Relaxed surfaces of Zn3BeSe4 (P-43m)

Miller indices refer to the conventional cell with roughly a = 5.6 Å. A slab's termination, or an adsorbate's site, needn't be the most stable one. Unless it was free, the lattice is the bulk crystal's, which may come from another functional.

A (210) slab (5 Be, 20 Se and 15 Zn atoms), relaxed in r2SCAN with the first 18 atoms held:
40
Lattice="5.5407 0 0 0 12.3894 0 0 0 27.5683" pbc="T T F"
Se 1.312 1.891 11.208
Se 4.229 8.152 11.339
Zn 2.77 3.717 11.926
Be 0 9.912 11.926
Se 4.229 11.671 12.512
Se 1.312 5.542 12.644
Zn 0 1.239 13.165
Zn 2.77 7.434 13.165
Se 1.312 9.325 13.686
Se 4.229 3.196 13.817
Be 0 4.956 14.404
Zn 2.77 11.15 14.404
Se 4.229 6.716 14.99
Se 1.312 0.587 15.122
Zn 2.77 2.478 15.643
Zn 0 8.673 15.643
Se 1.312 4.369 16.163
Se 4.229 10.63 16.295
Se 0.981 3.15 7.565
Zn 2.669 1.745 8.061
Se 1.268 6.922 8.631
Zn 2.31 4.834 8.672
Se 4.364 0.519 8.855
Be 5.456 2.399 9.471
Zn 2.382 8.584 9.9
Se 4.204 4.247 10.017
Se 1.131 10.548 10.099
Zn 0.038 6.233 10.631
Zn 2.744 12.26 10.671
Be 5.537 0.116 16.883
Zn 2.791 6.151 16.938
Se 4.12 1.697 17.562
Se 1.281 8.013 17.61
Zn 5.133 3.801 17.723
Zn 2.68 10.023 18.113
Se 1.399 12.048 18.668
Be 5.078 7.469 18.833
Se 4.096 5.571 18.924
Zn 5.438 10.584 19.461
Se 3.989 8.95 20.022

A (310) slab (6 Be, 24 Se and 18 Zn atoms), relaxed in r2SCAN with the first 24 atoms held:
48
Lattice="5.5407 0 0 0 17.5212 0 0 0 27.0809" pbc="T T F"
Se 1.312 0.923 11.257
Zn 0 5.256 11.35
Se 1.312 9.59 11.443
Be 0 14.017 11.35
Zn 2.77 2.628 12.226
Zn 2.77 11.389 12.226
Se 4.229 15.676 12.18
Se 4.229 7.101 12.273
Se 1.312 13.187 13.01
Zn 0 0 13.102
Be 0 8.761 13.102
Se 1.312 4.334 13.195
Se 4.229 10.42 13.932
Se 4.229 1.845 14.025
Zn 2.77 6.132 13.978
Zn 2.77 14.893 13.978
Se 1.312 7.931 14.762
Be 0 3.504 14.855
Zn 0 12.265 14.855
Se 1.312 16.599 14.947
Zn 2.77 0.876 15.731
Se 4.229 5.163 15.684
Zn 2.77 9.637 15.731
Se 4.229 14.11 15.777
Se 0.979 2.657 7.808
Zn 2.678 1.212 8.088
Se 4.364 17.406 8.727
Zn 2.293 4.177 9.162
Se 1.218 6.221 9.421
Be 5.46 1.665 9.594
Se 1.103 14.941 9.57
Zn 2.776 13.469 9.839
Se 4.195 3.391 10.394
Zn 2.733 16.585 10.448
Se 4.461 12.179 10.532
Zn 2.421 7.647 10.861
Zn 5.165 7.215 16.254
Se 1.488 2.896 16.498
Be 5.517 15.802 16.609
Se 1.267 11.351 16.724
Zn 5.534 1.415 17.243
Zn 2.69 13.235 17.502
Se 4.067 17.268 17.559
Se 4.054 8.765 17.659
Be 5.06 10.627 17.851
Se 1.395 15.166 18.319
Zn 5.453 13.6 18.936
Se 3.982 11.929 19.257
